Relaxed structures: Pnma SrCaSn(100) on Ibam Ba2ZnSb2(010)

2 cells of SrCaSn(100) on 2 of Ba2ZnSb2(010), with [010] along [101]; the film is strained by +4.7% and −2.9% in the plane and −0.3% along its normal. The learned potential PET-MAD placed the film on the substrate, for up to three pairs of terminations. DFT then relaxed up to 6 Å on each side of the interface, with the rest of the substrate held and the rest of the film rigid, and the same atoms of each slab alone.

The interface (32 Ba, 24 Ca, 32 Sb, 24 Sn, 24 Sr and 16 Zn atoms), relaxed in r2SCAN+rVV10:
152
Lattice="6.9684 7.2047 0 -6.9684 7.2047 0 0 0 64.8" pbc="T T F"
Ba 0.003 5.69 6.633
Ba -3.479 8.738 6.634
Ba 3.49 8.738 6.634
Ba 0.003 12.895 6.633
Sb 0.005 2.134 6.979
Sb -3.48 5.096 6.979
Sb 3.488 5.096 6.979
Sb 0.005 9.339 6.979
Zn 1.747 3.612 8.55
Zn 1.747 10.817 8.55
Zn -1.739 3.614 8.551
Zn -1.739 10.819 8.551
Sb 0.005 5.089 10.069
Sb -3.478 9.333 10.068
Sb 3.49 9.333 10.068
Sb 0.005 12.294 10.069
Ba 0.007 1.453 10.478
Ba -3.482 5.762 10.481
Ba 3.486 5.762 10.481
Ba 0.007 8.658 10.478
Ba 0 5.066 13.649
Ba -3.484 9.344 13.649
Ba 3.484 9.344 13.649
Ba 0 12.271 13.649
Sb 0 1.48 14.023
Sb -3.484 5.725 14.023
Sb 3.484 5.725 14.023
Sb 0 8.684 14.023
Zn -5.226 7.205 15.588
Zn -1.742 7.205 15.588
Zn 1.742 7.205 15.588
Zn 5.226 7.205 15.588
Sb 0 5.725 17.153
Sb -3.484 8.684 17.153
Sb 3.484 8.684 17.153
Sb 0 12.93 17.153
Ba 0 2.139 17.527
Ba -3.484 5.066 17.527
Ba 3.484 5.066 17.527
Ba 0 9.344 17.527
Ba 0 5.741 20.736
Ba -3.484 8.668 20.736
Ba 3.484 8.668 20.736
Ba 0 12.946 20.736
Sb 0 2.123 21.11
Sb -3.484 5.082 21.11
Sb 3.484 5.082 21.11
Sb 0 9.328 21.11
Zn -1.742 3.602 22.675
Zn 1.742 3.602 22.675
Zn -1.742 10.807 22.675
Zn 1.742 10.807 22.675
Sb 0 5.082 24.24
Sb -3.484 9.327 24.24
Sb 3.484 9.328 24.24
Sb 0 12.287 24.24
Ba 0 1.464 24.614
Ba -3.484 5.741 24.614
Ba 3.484 5.741 24.614
Ba 0 8.668 24.614
Ba 0.011 5.005 27.842
Ba 3.486 9.288 27.819
Ba -3.504 9.354 27.772
Ba -0.028 12.25 27.78
Sb -3.504 5.705 28.144
Sb -0.049 1.468 28.235
Sb 0.033 8.61 28.161
Sb 3.496 5.675 28.264
Zn -5.274 7.226 29.693
Zn -1.758 7.176 29.661
Zn 1.791 7.097 29.783
Zn 5.212 7.174 29.812
Sb -3.504 8.758 31.12
Sb 0.012 12.829 31.197
Sb -0.023 5.63 31.311
Sb 3.47 8.701 31.343
Ba -3.446 5.057 31.566
Ba -0.012 9.209 31.577
Ba 0.008 1.912 32.187
Ba 3.45 5.22 32.206
Sr -3.089 8.375 34.239
Sr 0.408 12.164 34.288
Ca -0.293 5.756 34.503
Ca 3.135 9.174 34.522
Sn -3.434 5.237 35.41
Sn 0.003 8.946 35.42
Sn 1.704 3.446 35.592
Sn 5.186 7.047 35.714
Ca -2.285 11.217 36.52
Ca -5.773 7.645 36.558
Sr -1.439 3.179 37.366
Sr 2.051 6.799 37.422
Sr -2.139 7.493 37.947
Sr 1.341 11.107 37.945
Ca 2.076 3.146 38.912
Ca 5.556 6.737 38.939
Sn -5.313 7.221 39.712
Sn -1.829 10.823 39.712
Sn -0.084 5.418 39.904
Sn 3.4 9.02 39.904
Ca -3.13 4.938 40.665
Ca 0.354 8.54 40.665
Sr -0.432 2.139 41.702
Sr 3.052 5.741 41.702
Sr -3.142 8.561 42.109
Sr 0.342 12.163 42.109
Ca -0.445 5.759 43.146
Ca 3.039 9.361 43.146
Sn -3.487 5.274 43.905
Sn -0.003 8.876 43.905
Sn 1.738 3.475 44.102
Sn 5.222 7.078 44.102
Ca -5.67 7.558 44.862
Ca -2.186 11.161 44.862
Sr -1.4 3.157 45.901
Sr 2.084 6.759 45.901
Sr -2.174 7.539 46.305
Sr 1.31 11.142 46.305
Ca 2.096 3.137 47.341
Ca 5.58 6.739 47.341
Sn -5.313 7.221 48.106
Sn -1.829 10.823 48.106
Sn -0.084 5.418 48.297
Sn 3.4 9.02 48.297
Ca -3.13 4.938 49.059
Ca 0.354 8.54 49.059
Sr -0.432 2.139 50.096
Sr 3.052 5.741 50.096
Sr -3.142 8.561 50.503
Sr 0.342 12.163 50.503
Ca -0.445 5.759 51.539
Ca 3.039 9.361 51.539
Sn -3.487 5.274 52.298
Sn -0.003 8.876 52.298
Sn 1.738 3.475 52.495
Sn 5.222 7.078 52.495
Ca -5.657 7.556 53.235
Ca -2.173 11.159 53.235
Sr -1.381 3.135 54.292
Sr 2.103 6.737 54.292
Sr -2.157 7.529 54.753
Sr 1.327 11.131 54.753
Ca 2.215 3.042 55.691
Ca 5.699 6.645 55.691
Sn -5.252 7.212 56.428
Sn -1.768 10.815 56.428
Sn -0.042 5.346 56.903
Sn 3.443 8.948 56.903
Ca -3.223 5.01 57.544
Ca 0.262 8.612 57.544
Sr -0.41 2.153 58.177
Sr 3.075 5.755 58.177

The strained slab of Pnma SrCaSn(100) alone (24 Ca, 24 Sn and 24 Sr atoms), relaxed in r2SCAN+rVV10:
72
Lattice="6.9684 7.2047 0 -6.9684 7.2047 0 0 0 38.4" pbc="T T F"
Sr -3.164 8.513 7.122
Sr 0.319 12.117 7.123
Ca -0.358 5.661 7.752
Ca 3.129 9.265 7.752
Sn -3.531 5.327 8.405
Sn -0.046 8.928 8.406
Sn 1.685 3.47 8.88
Sn 5.168 7.07 8.882
Ca -5.79 7.642 9.609
Ca -2.307 11.244 9.61
Sr 2.067 6.753 10.549
Sr -1.416 3.149 10.553
Sr -2.19 7.546 11.018
Sr 1.293 11.15 11.02
Ca 2.089 3.116 12.074
Ca 5.572 6.719 12.075
Sn -5.308 7.201 12.814
Sn -1.823 10.803 12.814
Sn -0.079 5.397 13.005
Sn 3.405 9 13.005
Ca -3.125 4.918 13.767
Ca 0.36 8.52 13.767
Sr -0.427 2.118 14.804
Sr 3.057 5.721 14.804
Sr -3.137 8.541 15.211
Sr 0.347 12.143 15.211
Ca -0.44 5.739 16.247
Ca 3.045 9.341 16.247
Sn -3.482 5.254 17.006
Sn 0.002 8.856 17.006
Sn 1.743 3.455 17.203
Sn 5.228 7.057 17.203
Ca -5.665 7.538 17.963
Ca -2.181 11.14 17.963
Sr -1.395 3.136 19.002
Sr 2.09 6.739 19.002
Sr -2.169 7.519 19.407
Sr 1.315 11.122 19.407
Ca 2.101 3.117 20.442
Ca 5.586 6.719 20.442
Sn -5.308 7.201 21.207
Sn -1.823 10.803 21.207
Sn -0.079 5.397 21.398
Sn 3.405 9 21.398
Ca -3.125 4.918 22.16
Ca 0.36 8.52 22.16
Sr -0.427 2.118 23.197
Sr 3.057 5.721 23.197
Sr -3.137 8.541 23.604
Sr 0.347 12.143 23.604
Ca -0.44 5.739 24.641
Ca 3.045 9.341 24.641
Sn -3.482 5.254 25.4
Sn 0.002 8.856 25.4
Sn 1.743 3.455 25.597
Sn 5.228 7.057 25.597
Ca -5.652 7.536 26.336
Ca -2.168 11.139 26.336
Sr -1.376 3.114 27.393
Sr 2.108 6.717 27.393
Sr -2.152 7.508 27.855
Sr 1.332 11.111 27.855
Ca 2.22 3.022 28.792
Ca 5.704 6.624 28.792
Sn -5.247 7.192 29.53
Sn -1.763 10.794 29.53
Sn -0.036 5.326 30.005
Sn 3.448 8.928 30.005
Ca -3.217 4.989 30.645
Ca 0.267 8.592 30.645
Sr -0.404 2.132 31.278
Sr 3.08 5.735 31.278
